Relaxed point defects in VSiO3 (R-3)

Each is one defect in a periodic cell, named by the atoms that it adds and removes. Nearby atoms may have rearranged, and its site needn't be the most stable one. Unless it was free, the lattice is the bulk crystal's, which may come from another functional.

One V vacancy (O84Si28V27, net moment 1 μB), relaxed in r2SCAN+U:
139
Lattice="7.0725 -1.3611 9.5049 4.715 5.4444 -9.5049 0 0 28.5147" pbc="T T T"
O 4.091 4.101 -6.155
O 3.224 2.911 -3.403
O 5.701 3.905 -3.424
Si 4.735 2.74 -2.542
Si 7.067 4.089 -2.269
O 6.168 2.864 -1.393
O 3.894 3.909 -1.413
O 8.585 3.908 -1.407
V 2.357 1.363 -0.214
V 4.716 2.727 0.196
O 2.959 2.683 1.389
O 7.681 2.684 1.39
O 5.56 4.264 1.38
O 10.273 4.262 1.393
Si 7.076 4.087 2.252
Si 11.776 4.072 2.345
Si 2.355 1.357 2.499
Si 4.715 5.443 2.497
O 1.491 0.099 3.372
O 3.877 1.187 3.372
O 6.473 2.768 3.376
O 3.8 4.222 3.372
O 8.53 4.223 3.382
V 4.72 2.731 4.549
V 9.547 2.788 4.533
V 4.712 0.008 4.978
V 7.073 4.084 4.972
O 2.942 -0.027 6.091
O 5.563 1.541 6.135
O 3.282 2.595 6.139
O 7.994 2.565 6.103
O 5.321 4.045 6.15
O 9.975 4.022 6.124
Si 2.326 1.377 6.973
Si 7.085 1.363 6.997
Si 9.441 2.742 7.237
Si 4.714 2.717 7.265
O 1.754 0.046 8.097
O 6.478 0.042 8.125
O 3.799 1.491 8.112
O 8.529 1.505 8.109
O 6.237 2.538 8.124
O 4.117 4.122 8.142
O 8.824 4.12 8.141
V 0.002 0.002 9.277
V 4.716 -0.003 9.289
V 7.072 4.078 9.303
V 7.081 1.35 9.725
V 2.36 1.36 9.709
O 7.991 -0.15 10.922
O 3.271 -0.141 10.891
O 5.309 1.331 10.876
O 3.189 2.908 10.902
O 7.913 2.893 10.899
O 5.625 3.94 10.921
O 10.343 3.942 10.887
Si 4.702 2.713 11.764
Si 9.43 2.721 11.759
Si 4.729 -0.002 12.003
Si 7.072 4.07 12.026
O 1.514 -0.18 12.875
O 6.229 -0.16 12.862
O 4.109 1.401 12.874
O 8.82 1.383 12.895
O 6.177 2.826 12.906
O 3.86 3.903 12.897
O 8.589 3.896 12.883
V 7.056 1.231 14.038
V 2.354 1.356 14.052
V 4.714 2.715 14.48
V 9.43 2.721 14.478
O 3.185 0.182 15.647
O 7.924 0.242 15.632
O 5.624 1.206 15.617
O 2.958 2.683 15.638
O 7.656 2.686 15.608
O 5.553 4.264 15.642
O 10.273 4.26 15.652
Si -0.001 0 16.523
Si 4.724 -0.027 16.481
Si 7.07 4.074 16.501
Si 7.082 1.345 16.745
Si 2.362 1.36 16.769
O 1.439 0.146 17.647
O 6.156 0.134 17.616
O 3.876 1.183 17.624
O 8.589 1.191 17.646
O 6.473 2.757 17.615
O 3.8 4.224 17.625
O 8.514 4.219 17.63
V 4.719 2.723 18.795
V 9.424 2.726 18.815
V 4.714 0.002 19.217
V 7.064 4.083 19.226
V 11.781 4.083 19.25
O 2.956 -0.051 20.403
O 7.673 -0.039 20.392
O 5.561 1.545 20.408
O 3.264 2.567 20.377
O 7.978 2.589 20.413
O 5.318 4.042 20.406
O 10.013 4.046 20.453
Si 2.37 1.354 21.267
Si 7.071 1.357 21.263
Si 4.706 2.732 21.506
Si 9.41 2.722 21.543
O 1.758 0.038 22.395
O 6.468 0.044 22.382
O 3.804 1.494 22.377
O 8.507 1.491 22.391
O 6.223 2.571 22.41
O 8.746 4.108 22.454
V 6.938 4.178 23.537
V 0.001 0 23.559
V 4.715 -0.006 23.555
V 2.367 1.363 23.983
V 7.074 1.358 23.981
O 3.271 -0.141 25.147
O 5.323 1.308 25.143
O 7.934 2.926 25.092
O 10.349 3.952 25.145
O 7.981 -0.139 25.155
Si 9.432 2.728 25.999
Si 0.004 0.001 26.271
Si 4.711 0.003 26.273
O 1.517 -0.183 27.135
O 6.225 -0.182 27.15
O 4.112 1.41 27.123
O 8.823 1.412 27.124
V 7.076 1.367 28.308
V 9.434 2.728 28.726
O 3.213 0.181 29.896
O 7.915 0.185 29.93
O 5.635 1.23 29.904
Si 4.715 0.029 30.773
Si 7.085 1.372 31.035
O 6.153 0.143 31.9
O 8.608 1.22 31.917
O 7.681 -0.045 34.652
